Relaxed point defects in Ta5B6 (Cmmm)

Each is one defect in a periodic cell, named by the atoms that it adds and removes. Nearby atoms may have rearranged, and its site needn't be the most stable one. Unless it was free, the lattice is the bulk crystal's, which may come from another functional.

Cr in place of one Ta atom (B54CrTa44, net moment 2 μB), relaxed in r2SCAN:
99
Lattice="9.4261 0 0 0 0 -9.8632 -4.7131 11.3283 0" pbc="T T T"
B 0 10.409 -8.25
B 1.574 0.892 -8.221
B 4.713 0.888 -8.222
B 7.852 0.892 -8.221
B 0 1.862 -8.219
B 3.145 1.863 -8.221
B 6.281 1.863 -8.221
Ta 0 4.396 -8.222
Ta 3.139 4.408 -8.223
Ta 6.288 4.408 -8.223
Ta -1.555 6.938 -8.232
Ta 1.555 6.938 -8.232
Ta 4.713 6.928 -8.223
B -1.55 9.452 -8.244
B 1.55 9.452 -8.244
B 4.713 9.46 -8.226
B -3.134 10.429 -8.223
B 3.134 10.429 -8.223
Ta 0 0.001 -6.572
Ta 1.572 2.589 -6.576
Ta 4.713 2.593 -6.576
Ta 7.854 2.589 -6.576
B -1.57 5.147 -6.582
B 1.57 5.147 -6.582
B 4.713 5.14 -6.577
B 0 6.196 -6.578
B 3.137 6.198 -6.58
B 6.289 6.198 -6.58
Ta -3.139 8.741 -6.579
Ta 0 8.733 -6.579
Ta 3.139 8.741 -6.579
Ta -1.568 11.323 -6.581
Ta 1.568 11.323 -6.581
B 1.573 0.896 -4.932
B 4.713 0.897 -4.932
B 7.853 0.896 -4.932
B 0 1.868 -4.932
B 3.144 1.866 -4.932
B 6.282 1.866 -4.932
Ta 0 4.406 -4.932
Ta 3.142 4.405 -4.932
Ta 6.285 4.405 -4.932
Ta -1.57 6.929 -4.932
Ta 1.57 6.929 -4.932
Ta 4.713 6.93 -4.932
B -1.569 9.459 -4.932
B 1.569 9.459 -4.932
B 4.713 9.455 -4.932
B -3.142 10.431 -4.932
B 0 10.43 -4.932
B 3.142 10.431 -4.932
Ta 0 0.001 -3.291
Ta 1.572 2.589 -3.287
Ta 4.713 2.593 -3.287
Ta 7.854 2.589 -3.287
B -1.57 5.147 -3.282
B 1.57 5.147 -3.282
B 4.713 5.14 -3.286
B 0 6.196 -3.285
B 3.137 6.198 -3.283
B 6.289 6.198 -3.283
Ta -3.139 8.741 -3.284
Ta 0 8.733 -3.284
Ta 3.139 8.741 -3.284
Ta -1.568 11.323 -3.282
Ta 1.568 11.323 -3.282
B 1.574 0.892 -1.642
B 4.713 0.888 -1.641
B 7.852 0.892 -1.642
B 0 1.862 -1.644
B 3.145 1.863 -1.643
B 6.281 1.863 -1.643
Ta 0 4.396 -1.641
Ta 3.139 4.408 -1.64
Ta 6.288 4.408 -1.64
Ta -1.555 6.938 -1.631
Ta 1.555 6.938 -1.631
Ta 4.713 6.928 -1.64
B -1.55 9.452 -1.619
B 1.55 9.452 -1.619
B 4.713 9.46 -1.638
B -3.134 10.429 -1.641
B 0 10.409 -1.613
B 3.134 10.429 -1.641
Ta 1.57 2.584 0
Ta 4.713 2.592 0
Ta 7.856 2.584 0
B -1.561 5.14 0
B 1.561 5.14 0
B 4.713 5.142 0
B 0 6.157 0
B 3.136 6.197 0
B 6.29 6.197 0
Ta -3.125 8.732 0
Ta 3.125 8.732 0
Cr 0 8.817 0
Ta -1.566 11.326 0
Ta 1.566 11.326 0
Ta 4.713 11.323 0

Cr in place of one B atom (B53CrTa45), relaxed in r2SCAN:
99
Lattice="9.4261 0 0 0 0 -9.8632 -4.7131 11.3283 0" pbc="T T T"
B 1.655 0.85 -8.219
B 7.771 0.85 -8.219
B 4.713 0.897 -8.219
B 3.175 1.855 -8.219
B 6.251 1.855 -8.219
Cr 0 2.059 -8.219
Ta 3.146 4.413 -8.219
Ta 6.28 4.413 -8.219
Ta 0 4.479 -8.219
Ta -1.573 6.937 -8.219
Ta 1.573 6.937 -8.219
Ta 4.713 6.921 -8.219
B -1.567 9.444 -8.219
B 1.567 9.444 -8.219
B 4.713 9.461 -8.219
B -3.118 10.412 -8.219
B 0 10.427 -8.219
B 3.118 10.412 -8.219
Ta 4.713 2.588 -6.571
B -1.572 5.146 -6.569
B 1.572 5.146 -6.569
B 4.713 5.14 -6.57
B 0 6.223 -6.552
B 3.142 6.193 -6.57
B 6.284 6.193 -6.57
Ta -3.14 8.729 -6.572
Ta 0 8.738 -6.57
Ta 3.14 8.729 -6.572
Ta -1.56 11.325 -6.57
Ta 1.56 11.325 -6.57
Ta 4.713 11.305 -6.565
Ta 1.613 2.609 -6.523
Ta 7.814 2.609 -6.523
B 1.571 0.89 -4.933
B 4.713 0.886 -4.921
B 7.855 0.89 -4.933
B 3.155 1.847 -4.91
B 6.271 1.847 -4.91
B 0 1.86 -4.922
Ta 0 4.409 -4.92
Ta 3.148 4.407 -4.921
Ta 6.278 4.407 -4.921
Ta -1.573 6.928 -4.922
Ta 1.573 6.928 -4.922
Ta 4.713 6.926 -4.93
B -1.573 9.454 -4.929
B 1.573 9.454 -4.929
B 4.713 9.461 -4.935
B -3.142 10.425 -4.929
B 0 10.421 -4.923
B 3.142 10.425 -4.929
Ta 1.571 2.589 -3.288
Ta 4.713 2.581 -3.288
Ta 7.856 2.589 -3.288
B -1.576 5.142 -3.288
B 1.576 5.142 -3.288
B 4.713 5.136 -3.288
B 0 6.193 -3.288
B 3.145 6.195 -3.288
B 6.281 6.195 -3.288
Ta -3.145 8.737 -3.288
Ta 0 8.736 -3.288
Ta 3.145 8.737 -3.288
Ta -1.566 11.318 -3.288
Ta 1.566 11.318 -3.288
Ta 4.713 11.325 -3.288
B 4.713 0.886 -1.654
B 3.155 1.847 -1.665
B 6.271 1.847 -1.665
B 0 1.86 -1.653
Ta 0 4.409 -1.655
Ta 3.148 4.407 -1.654
Ta 6.278 4.407 -1.654
Ta -1.573 6.928 -1.653
Ta 1.573 6.928 -1.653
B 0 10.421 -1.652
B 1.571 0.89 -1.643
B 7.855 0.89 -1.643
Ta 4.713 6.926 -1.645
B -1.573 9.454 -1.646
B 1.573 9.454 -1.646
B 4.713 9.461 -1.641
B -3.142 10.425 -1.646
B 3.142 10.425 -1.646
Ta 1.613 2.609 -0.052
Ta 7.814 2.609 -0.052
Ta 4.713 2.588 -0.005
B -1.572 5.146 -0.006
B 1.572 5.146 -0.006
B 4.713 5.14 -0.006
B 0 6.223 -0.023
B 3.142 6.193 -0.005
B 6.284 6.193 -0.005
Ta -3.14 8.729 -0.003
Ta 0 8.738 -0.006
Ta 3.14 8.729 -0.003
Ta -1.56 11.325 -0.006
Ta 1.56 11.325 -0.006
Ta 4.713 11.305 -0.011
